Relaxed structures: Ga6Ge5

In Ga6Ge5, one Ga atom in 36 was replaced by Al, Sn or Pb. All runs used one cell of 66 atoms, in which the atoms and the lattice relaxed.

Ga6Ge5 (R-3c), relaxed in r2SCAN50:
{"group": "R-3c", "cell": {"a": 11.373, "c": 11.477}, "sites": [["Ga", "36f", 0.079, 0.2393, 0.406], ["Ge", "12c", 0, 0, 0.1448], ["Ge", "18e", 0, 0.359, 0.25]]}

Al substituting for Ga in Ga6Ge5 (R-3c), 1 in 36, relaxed in r2SCAN:
66
Lattice="-11.4944 0.0015 0.0031 5.7485 -9.9645 -0.0054 -0.0031 0.0045 11.5793" pbc="T T T"
Ge -5.75 -3.316 0.262
Ga -3.45 -4.103 0.839
Ga -6.217 -0.932 0.85
Ga -7.576 -4.92 0.85
Ge -4.087 -6.64 0.96
Ge -9.445 -3.095 0.968
Ge -3.7 -0.227 0.965
Ga -3.455 -9.18 1.08
Ga 3.928 -8.374 1.08
Ga -0.466 -2.39 1.077
Ge 0 -0.012 1.678
Ge 0.001 -6.643 2.188
Ga 1.831 -8.24 2.771
Ga -2.297 -7.432 2.772
Ga 0.468 -4.26 2.774
Ge -7.783 -6.418 2.897
Ge -2.047 -3.555 2.891
Ge -7.402 0.002 2.899
Ga -5.277 -5.688 2.994
Ga -8.046 -2.531 3.016
Ga -3.914 -1.726 3.01
Ge -5.748 -3.313 3.601
Ge 5.739 -9.955 4.122
Al -6.22 -7.556 4.72
Ga -1.82 -1.606 4.697
Ga -9.211 -0.789 4.702
Ge 2.052 -9.74 4.818
Ge -3.712 -6.863 4.813
Ge 1.656 -3.328 4.822
Ga -0.463 -9.027 4.94
Ga 2.305 -5.859 4.947
Ga -1.831 -5.054 4.941
Ge 0.005 -6.645 5.528
Ge -5.753 -3.316 6.051
Ga -3.925 -4.916 6.636
Ga -8.048 -4.102 6.647
Ga -5.282 -0.933 6.639
Ge -7.802 -0.221 6.75
Ge -7.401 -6.63 6.776
Ge -2.052 -3.095 6.751
Ga 3.455 -9.173 6.863
Ga -3.926 -8.363 6.872
Ga 0.465 -2.383 6.866
Ge -0.004 -0.002 7.462
Ge 0.001 -6.639 7.978
Ga -1.829 -8.236 8.562
Ga 2.304 -7.416 8.557
Ga -0.472 -4.255 8.559
Ge 1.654 -9.953 8.678
Ge -3.704 -6.414 8.681
Ge 2.041 -3.542 8.687
Ga -6.215 -5.695 8.821
Ga -3.455 -2.526 8.799
Ga -7.581 -1.714 8.801
Ge -5.752 -3.31 9.393
Ge -0.002 0.002 9.911
Ga -5.28 -7.579 10.496
Ga -9.667 -1.594 10.498
Ga -2.3 -0.782 10.494
Ge -2.051 -9.73 10.612
Ge 3.699 -6.868 10.618
Ge -1.656 -3.317 10.607
Ga 0.464 -9.021 10.727
Ga -2.298 -5.85 10.727
Ga 1.828 -5.045 10.731
Ge -0.003 -6.639 11.318

Al substituting for Ga in Ga6Ge5 (R-3c), 1 in 36, relaxed in PBEsol:
66
Lattice="-11.465 0.0023 0.0026 5.7344 -9.9412 -0.0057 -0.0026 0.0051 11.5293" pbc="T T T"
Ge -5.737 -3.307 0.275
Ga -7.551 -4.916 0.845
Ga -3.438 -4.08 0.833
Ga -6.215 -0.932 0.847
Ge -4.08 -6.623 0.957
Ge -9.419 -3.083 0.962
Ge -3.69 -0.228 0.96
Ga -3.442 -9.168 1.074
Ga 3.93 -8.346 1.077
Ga -0.478 -2.382 1.071
Ge 0.002 -0.015 1.661
Ge 0.002 -6.627 2.193
Ga 1.819 -8.23 2.76
Ga -2.294 -7.402 2.761
Ga 0.48 -4.252 2.763
Ge -7.766 -6.397 2.881
Ge -2.044 -3.556 2.878
Ge -7.379 0.004 2.888
Ga -5.255 -5.674 2.982
Ga -8.027 -2.536 3.001
Ga -3.911 -1.715 2.992
Ge -5.732 -3.306 3.573
Ge 5.727 -9.937 4.119
Al -6.222 -7.547 4.704
Ga -1.807 -1.616 4.673
Ga -9.181 -0.776 4.682
Ge 2.056 -9.714 4.795
Ge -3.703 -6.849 4.79
Ge 1.649 -3.321 4.802
Ga -0.468 -9.001 4.915
Ga 2.308 -5.858 4.926
Ga -1.819 -5.036 4.92
Ge 0.008 -6.628 5.493
Ge -5.737 -3.305 6.038
Ga -3.928 -4.916 6.607
Ga -8.03 -4.077 6.619
Ga -5.253 -0.93 6.609
Ge -2.051 -3.086 6.719
Ge -7.782 -0.221 6.719
Ga 3.446 -9.158 6.831
Ga -3.925 -8.332 6.837
Ge -7.374 -6.608 6.754
Ga 0.473 -2.375 6.833
Ge -0.002 -0.002 7.417
Ge 0.003 -6.625 7.958
Ga -1.817 -8.226 8.524
Ga 2.304 -7.386 8.523
Ga -0.485 -4.25 8.52
Ge 1.648 -9.926 8.639
Ge -3.691 -6.395 8.644
Ge 2.035 -3.535 8.649
Ga -6.208 -5.673 8.79
Ga -3.441 -2.528 8.758
Ga -7.554 -1.699 8.76
Ge -5.736 -3.295 9.341
Ge -11.465 0.006 9.884
Ga -2.297 -0.765 10.45
Ga -5.252 -7.563 10.453
Ga -9.651 -1.598 10.453
Ge -2.049 -9.702 10.565
Ge 3.688 -6.856 10.575
Ge -1.647 -3.307 10.559
Ga 0.474 -8.997 10.677
Ga -2.294 -5.846 10.678
Ga 1.813 -5.023 10.682
Ge -0.002 -6.624 11.258

Al substituting for Ga in Ga6Ge5 (R-3c), 1 in 36, relaxed in r2SCAN50:
66
Lattice="-11.3623 0.002 0.003 5.6829 -9.8523 -0.0048 -0.003 0.0038 11.4794" pbc="T T T"
Ge -5.684 -3.28 0.252
Ga -7.495 -4.86 0.836
Ga -3.411 -4.06 0.829
Ga -6.143 -0.924 0.84
Ge -4.073 -6.566 0.952
Ge -9.324 -3.03 0.959
Ge -3.641 -0.249 0.957
Ga -3.412 -9.074 1.074
Ga 3.883 -8.278 1.078
Ga -0.462 -2.361 1.073
Ge 0.002 -0.009 1.669
Ge 0.003 -6.566 2.16
Ga 1.813 -8.143 2.746
Ga -2.267 -7.349 2.744
Ga 0.461 -4.211 2.748
Ge -7.708 -6.311 2.87
Ge -2.041 -3.541 2.866
Ge -7.284 0.002 2.874
Ga -5.217 -5.631 2.979
Ga -7.951 -2.503 2.993
Ga -3.871 -1.706 2.989
Ge -5.681 -3.28 3.577
Ge -0.002 -0.003 4.08
Al -6.155 -7.487 4.68
Ga -1.802 -1.588 4.652
Ga -9.098 -0.786 4.659
Ge 2.046 -9.601 4.777
Ge -3.655 -6.807 4.767
Ge 1.606 -3.293 4.781
Ga -0.455 -8.92 4.9
Ga 2.284 -5.792 4.911
Ga -1.809 -4.997 4.902
Ge 0.008 -6.566 5.49
Ge -5.685 -3.277 5.989
Ga -3.879 -4.859 6.574
Ga -7.952 -4.057 6.588
Ga -5.223 -0.92 6.577
Ge -7.289 -6.557 6.723
Ge -2.044 -3.032 6.692
Ge -7.727 -0.243 6.692
Ga 3.415 -9.073 6.812
Ga -3.882 -8.267 6.809
Ga 0.458 -2.36 6.81
Ge -0.001 -0.004 7.403
Ge 0.002 -6.568 7.902
Ga -1.813 -8.14 8.484
Ga 2.276 -7.336 8.484
Ga -0.466 -4.211 8.482
Ge 1.604 -9.843 8.605
Ge -3.647 -6.313 8.606
Ge 2.033 -3.528 8.612
Ga -3.412 -2.496 8.728
Ga -7.495 -1.694 8.729
Ga -6.145 -5.626 8.75
Ge -5.684 -3.268 9.32
Ge -5.68 -9.846 9.814
Ga -5.223 -7.491 10.401
Ga -9.557 -1.574 10.403
Ga -2.27 -0.775 10.402
Ge -2.043 -9.592 10.519
Ge 3.639 -6.818 10.528
Ge -1.605 -3.281 10.516
Ga 0.458 -8.923 10.639
Ga -2.272 -5.784 10.638
Ga 1.802 -4.988 10.641
Ge -0.003 -6.568 11.229

Sn substituting for Ga in Ga6Ge5 (R-3c), 1 in 36, relaxed in r2SCAN:
66
Lattice="-11.5583 -0.003 0.015 5.7766 -10.012 -0.0015 -0.0151 -0.007 11.6145" pbc="T T T"
Ge -5.758 -3.321 0.268
Ga -7.606 -4.921 0.807
Ga -3.451 -4.127 0.832
Ge -4.088 -6.68 0.945
Ga -6.244 -0.941 0.875
Ge -9.498 -3.114 0.972
Ge -3.716 -0.229 0.97
Ga -3.481 -9.237 1.096
Ga 3.92 -8.407 1.106
Ga -0.469 -2.402 1.07
Ge -0.009 -0.009 1.65
Ge -0.013 -6.672 2.202
Ga 1.816 -8.285 2.791
Ga -2.322 -7.466 2.755
Ga 0.464 -4.275 2.77
Ge -1.661 -10.004 2.917
Ge 3.64 -6.393 2.866
Ga -5.314 -5.637 2.902
Ge -2.061 -3.564 2.896
Ga -8.094 -2.542 3.017
Ga -3.939 -1.724 3.018
Ge -5.788 -3.297 3.627
Ge 0.032 -0.17 4.097
Sn -6.249 -7.627 4.73
Ga -1.888 -1.633 4.734
Ga -9.202 -0.829 4.746
Ge 1.641 -3.339 4.836
Ge 2.067 -9.775 4.858
Ge -3.627 -6.93 4.873
Ga -0.465 -9.081 4.973
Ga 2.276 -5.868 4.978
Ga -1.825 -5.042 4.963
Ge -0.018 -6.684 5.55
Ge -5.781 -3.347 6.082
Ga -3.944 -4.951 6.658
Ga -8.102 -4.093 6.667
Ga -5.309 -0.953 6.664
Ge -2.08 -3.113 6.79
Ge -7.829 -0.252 6.803
Ga 3.443 -9.233 6.949
Ga -3.903 -8.432 6.931
Ge -7.568 -6.644 6.891
Ga 0.447 -2.397 6.889
Ge -5.781 -10.014 7.493
Ge -0.032 -6.679 8.005
Ga -1.849 -8.282 8.631
Ga -0.473 -4.282 8.585
Ga 2.237 -7.499 8.664
Ge -3.742 -6.458 8.708
Ge 2.041 -3.566 8.713
Ge -4.143 -0.025 8.738
Ga -3.487 -2.562 8.847
Ga -6.254 -5.736 8.869
Ga -7.631 -1.751 8.85
Ge -5.792 -3.345 9.43
Ge -11.565 -0.015 9.951
Ga -5.331 -7.635 10.529
Ga -9.728 -1.616 10.535
Ga -2.314 -0.801 10.528
Ge -1.67 -3.345 10.633
Ge -2.079 -9.801 10.663
Ge 3.71 -6.917 10.667
Ga -2.314 -5.886 10.748
Ga 0.44 -9.087 10.792
Ga 1.816 -5.088 10.755
Ge -0.019 -6.686 11.361

Sn substituting for Ga in Ga6Ge5 (R-3c), 1 in 36, relaxed in PBEsol:
66
Lattice="-11.5268 -0.0024 0.0105 5.7613 -9.9872 0.0024 -0.0106 -0.0089 11.5416" pbc="T T T"
Ge -5.735 -3.31 0.278
Ga -7.572 -4.906 0.797
Ga -3.437 -4.107 0.827
Ge -4.072 -6.663 0.943
Ga -6.229 -0.946 0.879
Ge -9.475 -3.104 0.952
Ga -0.485 -2.381 1.045
Ge -3.696 -0.21 0.968
Ga -3.466 -9.226 1.085
Ga 3.931 -8.354 1.12
Ge -0.009 -0.002 1.618
Ge -0.007 -6.654 2.203
Ga -2.308 -7.435 2.74
Ga 0.475 -4.265 2.739
Ga 1.815 -8.254 2.794
Ge -1.654 -9.981 2.901
Ge 3.653 -6.355 2.851
Ga -5.264 -5.639 2.921
Ge -2.05 -3.544 2.869
Ga -8.069 -2.559 2.983
Ga -3.939 -1.705 2.993
Ge -5.766 -3.292 3.586
Ge 0.043 -0.2 4.077
Sn -6.256 -7.647 4.727
Ga -1.878 -1.64 4.709
Ga -9.162 -0.824 4.716
Ge 2.071 -9.747 4.837
Ge -3.624 -6.898 4.832
Ge 1.642 -3.334 4.792
Ga -0.467 -9.058 4.939
Ga 2.281 -5.87 4.941
Ga -1.798 -5.018 4.918
Ge -0.011 -6.67 5.495
Ge -5.764 -3.337 6.055
Ga -3.943 -4.949 6.613
Ga -8.081 -4.065 6.621
Ga -5.278 -0.956 6.626
Ge -2.077 -3.11 6.746
Ga 0.456 -2.387 6.827
Ge -7.802 -0.243 6.757
Ga 3.429 -9.227 6.927
Ga -3.901 -8.4 6.876
Ge -7.58 -6.63 6.862
Ge -5.759 -9.988 7.424
Ge -0.036 -6.664 7.964
Ga -0.484 -4.277 8.523
Ga -1.838 -8.266 8.591
Ga 2.217 -7.475 8.642
Ge -3.74 -6.445 8.65
Ge 2.031 -3.555 8.652
Ge -4.14 -0.036 8.693
Ga -6.254 -5.719 8.812
Ga -3.476 -2.573 8.79
Ga -7.597 -1.74 8.784
Ge -5.776 -3.338 9.352
Ge -11.528 -0.015 9.893
Ga -5.298 -7.625 10.473
Ga -9.715 -1.624 10.46
Ga -2.301 -0.789 10.472
Ge -2.065 -9.788 10.599
Ge 3.705 -6.902 10.608
Ge -1.666 -3.344 10.558
Ga 0.455 -9.063 10.735
Ga -2.307 -5.894 10.67
Ga 1.804 -5.07 10.677
Ge -0.016 -6.673 11.274

Pb substituting for Ga in Ga6Ge5 (R-3c), 1 in 36, relaxed in r2SCAN:
66
Lattice="-11.5596 0.0136 0.0186 5.7916 -10.0294 -0.0036 -0.0188 -0.0066 11.6103" pbc="T T T"
Ge -5.769 -3.318 0.254
Ga -7.641 -4.881 0.795
Ga -3.478 -4.151 0.836
Ga -6.227 -0.942 0.885
Ge -4.092 -6.694 0.958
Ge -9.521 -3.07 0.958
Ga -0.492 -2.402 1.047
Ge -3.705 -0.191 0.979
Ga -3.452 -9.245 1.097
Ga 3.969 -8.381 1.146
Ge 0 -0.018 1.631
Ge 0.018 -6.671 2.191
Ga 1.869 -8.248 2.808
Ga -2.281 -7.47 2.758
Ga 0.461 -4.269 2.761
Ge -1.639 -10.021 2.914
Ge -7.864 -6.317 2.853
Ge -2.069 -3.568 2.873
Ga -5.282 -5.696 2.99
Ga -8.075 -2.572 2.998
Ga -3.945 -1.716 3.009
Ge -5.77 -3.32 3.606
Ge 0.093 -0.356 4.054
Ga -1.898 -1.674 4.729
Ga -9.143 -0.869 4.733
Pb -6.291 -7.784 4.811
Ge -3.614 -6.86 4.831
Ge 1.647 -3.358 4.827
Ge 2.108 -9.787 4.857
Ga -1.776 -5.046 4.95
Ga -0.428 -9.075 4.956
Ga 2.337 -5.877 4.971
Ge 0.035 -6.68 5.548
Ge -5.785 -3.332 6.065
Ga -3.951 -4.95 6.642
Ga -8.104 -4.065 6.684
Ga -5.307 -0.94 6.658
Ge -2.08 -3.131 6.788
Ge -7.825 -0.218 6.788
Ga -3.887 -8.408 6.892
Ga 0.444 -2.395 6.873
Ga 3.438 -9.246 6.992
Ge -7.671 -6.616 6.982
Ge -5.764 -10.006 7.479
Ge -0.045 -6.684 8.003
Ga -1.862 -8.273 8.641
Ga -0.481 -4.287 8.581
Ga 2.208 -7.479 8.707
Ge -3.755 -6.455 8.699
Ge 2.026 -3.54 8.71
Ge -4.153 -0.02 8.743
Ga -3.488 -2.556 8.84
Ga -7.627 -1.727 8.835
Ga -6.268 -5.721 8.878
Ge -5.793 -3.329 9.415
Ge -5.786 -10.007 9.936
Ga -5.338 -7.62 10.53
Ga -9.745 -1.576 10.521
Ga -2.313 -0.793 10.539
Ge -1.698 -3.361 10.617
Ge -2.053 -9.811 10.657
Ge 3.702 -6.922 10.684
Ga 1.8 -5.07 10.743
Ga 0.458 -9.087 10.798
Ga -2.329 -5.907 10.752
Ge -0.018 -6.685 11.35

Pb substituting for Ga in Ga6Ge5 (R-3c), 1 in 36, relaxed in PBEsol:
66
Lattice="-11.5261 0.0143 0.0151 5.7755 -10.0074 0.0049 -0.0154 -0.0145 11.5485" pbc="T T T"
Ge -5.743 -3.309 0.259
Ga -7.611 -4.861 0.775
Ga -3.471 -4.15 0.844
Ge -9.501 -3.049 0.944
Ga -6.201 -0.946 0.896
Ge -4.086 -6.695 0.962
Ga -0.516 -2.388 1.045
Ge -3.674 -0.176 0.983
Ga -3.43 -9.244 1.103
Ga 3.974 -8.329 1.157
Ge -0.002 -0.01 1.593
Ge 0.021 -6.65 2.195
Ga 0.46 -4.253 2.739
Ga 1.865 -8.218 2.816
Ga -2.27 -7.445 2.758
Ge -7.839 -6.267 2.838
Ge -2.076 -3.558 2.863
Ge -7.405 0.005 2.904
Ga -5.25 -5.689 2.987
Ga -8.054 -2.589 2.971
Ga -3.943 -1.69 2.996
Ge -5.747 -3.312 3.57
Ge 0.115 -0.425 4.022
Ga -1.9 -1.676 4.724
Ga -9.088 -0.87 4.724
Ge 2.107 -9.753 4.844
Pb -6.299 -7.824 4.756
Ge -3.615 -6.845 4.807
Ge 1.632 -3.355 4.793
Ga -0.435 -9.055 4.938
Ga 2.337 -5.874 4.941
Ga -1.76 -5.024 4.921
Ge 0.038 -6.666 5.495
Ge -5.763 -3.322 6.041
Ga -3.95 -4.947 6.608
Ga -8.075 -4.048 6.641
Ga -5.277 -0.944 6.629
Ge -2.072 -3.128 6.762
Ga 0.456 -2.396 6.834
Ge -7.795 -0.21 6.765
Ga -3.882 -8.379 6.852
Ge -7.642 -6.624 6.922
Ga 3.425 -9.254 6.984
Ge -5.738 -9.989 7.413
Ge -0.041 -6.674 7.964
Ga -0.475 -4.289 8.549
Ga -1.848 -8.255 8.618
Ga 2.197 -7.478 8.677
Ge -3.754 -6.437 8.652
Ge -9.494 -3.518 8.674
Ge -4.154 -0.044 8.713
Ga -6.271 -5.712 8.824
Ga -3.47 -2.575 8.801
Ga -7.588 -1.712 8.793
Ge -5.775 -3.329 9.343
Ge -5.768 -9.987 9.886
Ga -5.316 -7.613 10.48
Ga -9.725 -1.575 10.462
Ga -2.297 -0.794 10.494
Ge -2.031 -9.795 10.615
Ge 3.688 -6.91 10.628
Ge -1.692 -3.375 10.567
Ga -2.33 -5.925 10.697
Ga 1.782 -5.049 10.68
Ga 0.479 -9.07 10.764
Ge -0.016 -6.677 11.276
